Relaxed surfaces of LuCu2Si2 (I4/mmm)

Miller indices refer to the conventional cell with roughly a = 3.9 Å, c = 10.0 Å. A slab's termination, or an adsorbate's site, needn't be the most stable one. Unless it was free, the lattice is the bulk crystal's, which may come from another functional.

A (001) slab (8 Cu, 4 Lu and 8 Si atoms), relaxed in r2SCAN:
20
Lattice="3.8893 0 0 0 7.7786 0 0 0 25.1759" pbc="T T F"
Lu 0 0 8.008
Si 1.945 1.929 8.711
Si 1.945 5.849 8.711
Cu 0 1.993 10.091
Cu 1.945 3.889 10.068
Cu 0 5.785 10.091
Cu 1.945 0 10.221
Si 0 0 11.42
Si 0 3.889 11.437
Lu 1.945 1.952 12.588
Lu 1.945 5.826 12.588
Si 0 3.889 13.739
Si 0 0 13.756
Cu 1.945 0 14.955
Cu 0 1.993 15.085
Cu 1.945 3.889 15.108
Cu 0 5.785 15.085
Si 1.945 1.929 16.465
Si 1.945 5.849 16.465
Lu 0 0 17.167

A (001) slab with H added as an adsorbate (16 Cu, 1 H, 8 Lu and 16 Si atoms), relaxed in r2SCAN with the first 22 atoms held:
41
Lattice="7.7786 0 0 0 7.7786 0 0 0 25.1759" pbc="T T F"
Lu 0 0 6.758
Lu 3.889 0 6.758
Si 1.945 1.929 7.461
Si 5.834 1.929 7.461
Si 1.945 5.849 7.461
Si 5.834 5.849 7.461
Cu 0 1.993 8.841
Cu 3.889 1.993 8.841
Cu 1.945 3.889 8.818
Cu 5.834 3.889 8.818
Cu 0 5.785 8.841
Cu 3.889 5.785 8.841
Cu 1.945 0 8.971
Cu 5.834 0 8.971
Si 0 0 10.17
Si 3.889 0 10.17
Si 0 3.889 10.187
Si 3.889 3.889 10.187
Lu 1.945 1.952 11.338
Lu 5.834 1.952 11.338
Lu 1.945 5.826 11.338
Lu 5.834 5.826 11.338
Si 3.894 3.885 12.495
Si 7.774 3.885 12.495
Si 3.891 7.775 12.504
Si 7.777 7.775 12.504
Cu 1.945 0.026 13.719
Cu 5.834 7.755 13.717
Cu 3.893 1.984 13.848
Cu 7.775 1.984 13.848
Cu 3.937 5.783 13.843
Cu 7.731 5.783 13.843
Cu 1.945 3.823 13.856
Cu 5.834 3.882 13.886
Si 1.945 5.832 15.057
Si 1.945 1.907 15.248
Si 5.834 1.922 15.235
Si 5.834 5.829 15.28
Lu 3.899 7.776 15.917
Lu 7.769 7.776 15.917
H 1.945 6.473 16.564

A (001) slab with H added as an adsorbate (16 Cu, 1 H, 8 Lu and 16 Si atoms), relaxed in r2SCAN with the first 22 atoms held:
41
Lattice="7.7786 0 0 0 7.7786 0 0 0 25.1759" pbc="T T F"
Lu 0 0 6.758
Lu 3.889 0 6.758
Si 1.945 1.929 7.461
Si 5.834 1.929 7.461
Si 1.945 5.849 7.461
Si 5.834 5.849 7.461
Cu 0 1.993 8.841
Cu 3.889 1.993 8.841
Cu 1.945 3.889 8.818
Cu 5.834 3.889 8.818
Cu 0 5.785 8.841
Cu 3.889 5.785 8.841
Cu 1.945 0 8.971
Cu 5.834 0 8.971
Si 0 0 10.17
Si 3.889 0 10.17
Si 0 3.889 10.187
Si 3.889 3.889 10.187
Lu 1.945 1.952 11.338
Lu 5.834 1.952 11.338
Lu 1.945 5.826 11.338
Lu 5.834 5.826 11.338
Si 0.017 0 12.506
Si 3.872 0 12.506
Si 0.048 3.889 12.492
Si 3.841 3.889 12.492
Cu 1.945 0 13.749
Cu 5.834 0 13.689
Cu 5.834 3.889 13.73
Cu 0.084 1.984 13.833
Cu 3.806 1.984 13.833
Cu 0.084 5.795 13.833
Cu 3.806 5.795 13.833
Cu 1.945 3.889 13.95
Si 5.834 1.98 15.012
Si 5.834 5.799 15.012
Si 1.945 1.884 15.313
Si 1.945 5.895 15.313
Lu 4.037 0 16.001
Lu 7.63 0 16.001
H 5.834 0 17.181

A (001) slab with H added as an adsorbate (16 Cu, 1 H, 8 Lu and 16 Si atoms), relaxed in r2SCAN with the first 22 atoms held:
41
Lattice="7.7786 0 0 0 7.7786 0 0 0 25.1759" pbc="T T F"
Lu 0 0 6.758
Lu 3.889 0 6.758
Si 1.945 1.929 7.461
Si 5.834 1.929 7.461
Si 1.945 5.849 7.461
Si 5.834 5.849 7.461
Cu 0 1.993 8.841
Cu 3.889 1.993 8.841
Cu 1.945 3.889 8.818
Cu 5.834 3.889 8.818
Cu 0 5.785 8.841
Cu 3.889 5.785 8.841
Cu 1.945 0 8.971
Cu 5.834 0 8.971
Si 0 0 10.17
Si 3.889 0 10.17
Si 0 3.889 10.187
Si 3.889 3.889 10.187
Lu 1.945 1.952 11.338
Lu 5.834 1.952 11.338
Lu 1.945 5.826 11.338
Lu 5.834 5.826 11.338
Si 3.896 0 12.496
Si 7.772 0 12.496
Si 3.905 3.889 12.49
Si 7.762 3.889 12.49
Cu 1.945 0 13.695
Cu 5.834 0 13.716
Cu 3.898 1.979 13.835
Cu 7.77 1.979 13.835
Cu 1.945 3.889 13.846
Cu 3.898 5.8 13.835
Cu 7.77 5.8 13.835
Cu 5.834 3.889 13.883
Si 1.945 1.916 15.24
Si 5.834 1.921 15.24
Si 1.945 5.863 15.24
Si 5.834 5.858 15.24
H 1.945 3.889 15.467
Lu 3.902 0 15.931
Lu 7.766 0 15.931
